Relaxed surfaces of Zr3TiO8 (I-42m)

Miller indices refer to the conventional cell with roughly a = 5.0 Å, c = 10.6 Å. A slab's termination, or an adsorbate's site, needn't be the most stable one. Unless it was free, the lattice is the bulk crystal's, which may come from another functional.

A (112) slab (64 O, 8 Ti and 24 Zr atoms), relaxed in r2SCAN with the first 40 atoms held:
96
Lattice="7.1298 0 0 0 12.66 0 0 0 25.8609" pbc="T T F"
O 0 1.825 11.076
O 0 8.155 11.076
Zr 1.782 0.85 11.372
Zr 5.347 0.85 11.372
Zr 0 4.015 11.372
Ti 3.565 4.015 11.372
Zr 1.782 7.18 11.372
Zr 5.347 7.18 11.372
Zr 0 10.345 11.372
Ti 3.565 10.345 11.372
O 1.981 3.225 11.911
O 5.149 3.225 11.911
O 1.981 9.555 11.911
O 5.149 9.555 11.911
O 3.565 5.698 12.142
O 3.565 12.028 12.142
O 0 5.921 12.469
O 0 12.251 12.469
O 2.087 1.051 13.392
O 5.043 1.051 13.392
O 2.087 7.381 13.392
O 5.043 7.381 13.392
O 0 3.489 13.519
O 0 9.819 13.519
O 3.565 3.832 14.022
O 3.565 10.162 14.022
Zr 1.782 2.858 14.317
Zr 5.347 2.858 14.317
Ti 0 6.023 14.317
Zr 3.565 6.023 14.317
Zr 1.782 9.188 14.317
Zr 5.347 9.188 14.317
Ti 0 12.353 14.317
Zr 3.565 12.353 14.317
O 1.584 5.232 14.856
O 5.545 5.232 14.856
O 1.584 11.562 14.856
O 5.545 11.562 14.856
O 0 1.376 15.088
O 0 7.706 15.088
O 5.679 3.285 7.369
O 2.309 3.379 7.423
O 1.446 9.623 7.366
O 4.823 9.709 7.423
O 0.263 5.843 7.616
O 6.865 12.181 7.618
O 3.743 6.146 7.879
O 3.387 12.477 7.88
Ti 6.786 2.174 8.346
Ti 0.343 8.509 8.344
Zr 2.015 5.097 8.388
Zr 5.673 5.189 8.352
Zr 5.114 11.428 8.389
Zr 1.456 11.523 8.352
Zr 3.307 1.974 8.478
Zr 3.825 8.303 8.478
O 1.419 1.263 8.811
O 5.712 7.593 8.81
O 5.378 1.321 9.05
O 1.75 7.653 9.045
O 0.065 3.705 9.273
O 7.063 10.037 9.273
O 3.632 3.893 9.513
O 3.498 10.222 9.513
O 1.556 5.381 10.422
O 5.699 5.404 10.39
O 1.432 11.733 10.391
O 5.573 11.711 10.424
O 3.491 1.486 10.569
O 3.639 7.814 10.567
O 3.467 1.612 15.441
O 3.468 7.943 15.441
O 5.53 3.012 16.288
O 1.35 3.136 16.338
O 5.531 9.342 16.289
O 1.351 9.465 16.337
O 3.618 5.484 16.394
O 3.618 11.814 16.394
Zr 1.9 4.906 17.142
O 0.009 5.798 17.114
Zr 1.9 11.236 17.143
O 0.009 12.128 17.114
Ti 3.538 1.782 17.322
Zr 7.03 1.759 17.282
Zr 5.431 4.731 17.326
Ti 3.539 8.112 17.322
Zr 7.03 8.089 17.282
Zr 5.431 11.061 17.325
O 1.988 0.894 17.812
O 5.087 0.884 17.84
O 1.988 7.224 17.811
O 5.087 7.214 17.84
O 3.453 3.557 18.017
O 3.453 9.887 18.017
O 6.695 3.422 18.388
O 6.696 9.752 18.387

A (110) slab (48 O, 6 Ti and 18 Zr atoms), relaxed in r2SCAN with the first 36 atoms held:
72
Lattice="7.1298 0 0 0 10.4615 0 0 0 25.6946" pbc="T T F"
Ti 0 0 11.065
Zr 3.565 0 11.065
O 2.087 1.644 11.065
O 5.043 1.644 11.065
O 1.981 4.274 11.065
O 5.149 4.274 11.065
Zr 0 5.231 11.065
Ti 3.565 5.231 11.065
O 1.478 6.875 11.065
O 5.652 6.875 11.065
O 1.584 9.505 11.065
O 5.545 9.505 11.065
O 0 3.587 12.543
O 3.565 8.817 12.543
O 0 0.957 12.649
O 3.565 6.188 12.649
Zr 1.782 2.615 12.847
Zr 5.347 2.615 12.847
Zr 1.782 7.846 12.847
Zr 5.347 7.846 12.847
O 3.565 0.957 13.045
O 0 6.188 13.045
O 3.565 3.587 13.152
O 0 8.817 13.152
Zr 0 0 14.63
Ti 3.565 0 14.63
O 1.478 1.644 14.63
O 5.652 1.644 14.63
O 1.584 4.274 14.63
O 5.545 4.274 14.63
Ti 0 5.231 14.63
Zr 3.565 5.231 14.63
O 2.087 6.875 14.63
O 5.043 6.875 14.63
O 1.981 9.505 14.63
O 5.149 9.505 14.63
O 1.98 9.154 7.514
O 5.15 9.154 7.514
O 1.474 1.501 7.553
O 5.656 1.501 7.553
Zr 0 0.213 7.774
Ti 3.565 9.963 7.93
O 3.565 3.499 8.934
O 0 6.564 8.974
O 3.565 0.882 9.132
O 0 9.08 9.171
Zr 1.811 2.602 9.258
Zr 5.319 2.602 9.258
Zr 1.654 7.803 9.302
Zr 5.476 7.803 9.302
O 0 3.704 9.424
O 3.565 8.887 9.502
O 0 1.119 9.609
O 3.565 6.374 9.555
O 3.565 1.144 16.14
O 0 6.35 16.085
O 3.565 3.656 16.192
O 0 8.935 16.271
Zr 1.654 2.572 16.392
Zr 5.476 2.572 16.392
Zr 1.811 7.833 16.437
Zr 5.319 7.833 16.437
O 0 3.849 16.524
O 3.565 6.113 16.563
O 0 1.333 16.721
O 3.565 8.73 16.76
Ti 3.565 4.732 17.765
Zr 0 5.444 17.921
O 1.474 6.732 18.142
O 5.656 6.732 18.142
O 1.98 3.924 18.181
O 5.15 3.924 18.181
